Relaxed surfaces of MoAl3Si2O10 (Pm)

Miller indices refer to the conventional cell with roughly a = 7.7 Å, b = 5.8 Å, c = 7.9 Å, beta = 90.3°. A slab's termination, or an adsorbate's site, needn't be the most stable one. Unless it was free, the lattice is the bulk crystal's, which may come from another functional.

A (001) slab (12 Al, 4 Mo, 40 O and 8 Si atoms), relaxed in r2SCAN with the first 30 atoms held:
64
Lattice="5.7784 0 0 0 7.7096 0 0 0 30.7294" pbc="T T F"
Al 2.889 2.785 12.008
Si 0 3.07 12.049
O 0 4.658 12.466
O 2.889 4.409 12.587
O 2.889 1.618 13.256
Mo 1.609 5.789 13.344
Mo 4.17 5.789 13.344
O 0 2.19 13.366
O 0 7.02 13.947
O 2.889 7.007 14.407
Al 0 0.955 14.555
Si 2.889 0.899 14.662
O 1.383 4.755 15.221
O 4.396 4.755 15.221
O 1.517 1.206 15.509
O 4.262 1.206 15.509
Si 0 4.611 16.111
Al 2.889 4.688 16.201
O 0 3.087 16.703
O 2.889 3.091 16.904
Al 1.428 1.975 17.296
Al 4.35 1.975 17.296
O 0 5.66 17.296
O 2.889 6.008 17.285
O 0 0.83 17.702
O 2.889 0.878 17.914
Al 0 6.947 18.432
Si 2.889 7.048 18.472
O 1.33 2.762 19.07
O 4.448 2.762 19.07
O 1.368 4.606 7.299
O 4.411 4.606 7.299
Si 0 4.456 8.107
Al 2.89 4.523 8.106
O 0 2.85 8.708
O 2.89 2.843 8.849
O 2.89 5.775 9.348
Al 1.414 1.901 9.441
Al 4.365 1.902 9.441
O 0 5.38 9.439
O 0 0.663 9.666
O 2.889 0.705 9.859
Al 0 6.754 10.432
Si 2.889 6.867 10.47
O 1.332 2.679 11.141
O 4.447 2.679 11.141
O 1.532 6.779 11.415
O 4.246 6.779 11.416
O 1.524 6.844 19.371
O 4.255 6.844 19.371
Al 2.889 2.698 20.023
Si 0 3.1 19.982
O 0 4.709 20.345
O 2.889 4.27 20.824
O 2.889 1.365 21.084
Mo 1.614 5.834 21.202
Mo 4.165 5.834 21.202
O 0 2.253 21.303
O 0 7.028 21.771
O 2.889 6.858 22.399
Al 0 0.991 22.52
Si 2.889 0.836 22.626
O 1.511 1.151 23.36
O 4.268 1.152 23.36

A (001) slab (12 Al, 4 Mo, 40 O and 8 Si atoms), relaxed in r2SCAN with the first 30 atoms held:
64
Lattice="5.7784 0 0 0 7.7096 0 0 0 30.7537" pbc="T T F"
O 1.517 1.164 11.659
O 4.262 1.164 11.659
Si 0 4.568 12.261
Al 2.889 4.645 12.352
O 0 3.045 12.854
O 2.889 3.048 13.055
Al 1.428 1.932 13.446
Al 4.35 1.932 13.446
O 0 5.617 13.447
O 2.889 5.966 13.436
O 0 0.787 13.852
O 2.889 0.836 14.065
Al 0 6.904 14.583
Si 2.889 7.005 14.623
O 1.33 2.719 15.221
O 4.448 2.719 15.221
O 1.53 6.829 15.533
O 4.248 6.829 15.533
Al 2.889 2.785 16.089
Si 0 3.07 16.131
O 0 4.658 16.548
O 2.889 4.409 16.668
O 2.889 1.618 17.337
O 0 2.19 17.447
Mo 1.609 5.789 17.425
Mo 4.17 5.789 17.425
O 0 7.02 18.028
O 2.889 7.007 18.489
Al 0 0.955 18.636
Si 2.889 0.899 18.743
O 1.339 2.708 7.315
O 4.439 2.707 7.315
Al 2.889 2.743 8.067
Si 0 3.006 8.139
O 2.889 4.447 8.644
O 0 4.663 8.633
O 2.89 1.606 9.405
Mo 1.605 5.694 9.526
Mo 4.174 5.695 9.527
O 0 2.237 9.561
O 0 6.99 10.039
O 2.889 6.955 10.56
Al 0 0.948 10.665
Si 2.889 0.867 10.794
O 1.381 4.741 11.371
O 4.397 4.741 11.371
O 1.386 4.786 19.33
O 4.392 4.785 19.33
O 1.514 1.247 19.582
O 4.265 1.247 19.582
Si 0 4.747 20.253
Al 2.889 4.811 20.353
O 0 3.232 20.939
O 2.889 3.197 21.093
Al 1.46 1.992 21.304
Al 4.318 1.992 21.304
O 0 5.902 21.316
O 2.89 6.155 21.365
O 0 1.061 21.907
O 2.889 1.007 21.996
Al 0 7.086 22.629
Si 2.889 7.133 22.65
O 1.515 7 23.451
O 4.264 7 23.452
